Relaxed point defects in Ta3Ni4Pt2 (I4/mmm)

Each is one defect in a periodic cell, named by the atoms that it adds and removes. Nearby atoms may have rearranged, and its site needn't be the most stable one. Unless it was free, the lattice is the bulk crystal's, which may come from another functional.

One Ni vacancy (Ni35Pt18Ta27), relaxed in r2SCAN:
80
Lattice="9.7085 0 0 -4.8543 -4.8543 12.1241 0 -19.4171 24.2482" pbc="T T T"
Ta 3.234 0 0.001
Ta 6.475 0 0.001
Ta 1.613 -1.613 3.804
Ta 4.854 -1.619 3.838
Ta 8.095 -1.613 3.804
Pt 0 -3.251 5.204
Pt 3.207 -3.207 5.199
Pt 6.501 -3.207 5.199
Pt 1.633 -4.854 6.921
Pt 4.854 -4.854 6.903
Pt 8.076 -4.854 6.921
Ta 0 -6.471 8.283
Ta 3.233 -6.475 8.289
Ta 6.475 -6.475 8.289
Ni -1.606 -4.854 9.588
Ni 1.606 -4.854 9.588
Ni 4.854 -4.854 9.602
Ni 0 -6.49 10.843
Ni 3.261 -6.448 10.842
Ni 6.448 -6.448 10.842
Ta -1.621 -8.088 12.129
Ta 1.621 -8.088 12.129
Ta 4.854 -8.088 12.125
Ni 0 -9.709 13.398
Ni 3.249 -9.709 13.416
Ni 6.46 -9.709 13.416
Ni -3.228 -6.48 13.403
Ni 0 -6.46 13.416
Ni 3.228 -6.48 13.403
Ni 4.854 -11.379 14.661
Ni 1.586 -11.294 14.664
Ni 8.123 -11.294 14.664
Ni -1.586 -8.123 14.664
Ni 1.586 -8.123 14.664
Ni 4.854 -8.038 14.661
Ta 0 -9.709 15.99
Ta 3.235 -9.709 15.962
Ta 6.474 -9.709 15.962
Pt -1.647 -11.355 17.323
Pt 1.647 -11.355 17.323
Pt 4.854 -11.312 17.328
Pt 3.262 -12.97 19.043
Pt 6.447 -12.97 19.043
Pt 0 -12.93 19.045
Ta -1.616 -14.563 20.407
Ta 1.616 -14.563 20.407
Ta 4.854 -14.563 20.456
Ni 0 -16.169 21.712
Ni 3.223 -16.195 21.715
Ni 6.486 -16.195 21.715
Ni 0 -12.957 21.712
Ni -3.223 -12.931 21.715
Ni 3.223 -12.931 21.715
Ni 1.594 -17.823 22.966
Ni 4.854 -17.781 22.967
Ni 8.115 -17.823 22.966
Ni -1.636 -14.563 22.967
Ni 1.636 -14.563 22.967
Ni 4.854 -14.563 22.969
Ta 0 -16.183 24.249
Ta 0 -19.417 24.298
Ta -3.233 -16.184 24.254
Ta 3.233 -16.184 24.254
Ni -1.626 -17.791 25.527
Ni 1.626 -17.791 25.527
Ni 4.854 -17.812 25.54
Ni 3.183 -19.417 26.785
Ni 6.525 -19.417 26.785
Ta -1.613 -17.804 28.052
Ta 1.613 -17.804 28.052
Ta 4.854 -17.798 28.086
Pt 0 -19.417 29.319
Pt -3.251 -19.417 29.452
Pt 3.251 -19.417 29.452
Pt -1.592 -21.009 31.167
Pt 1.592 -21.009 31.167
Pt 4.854 -21.05 31.169
Ta -3.233 -22.65 32.537
Ta 0 -22.655 32.531
Ta 3.233 -22.65 32.537
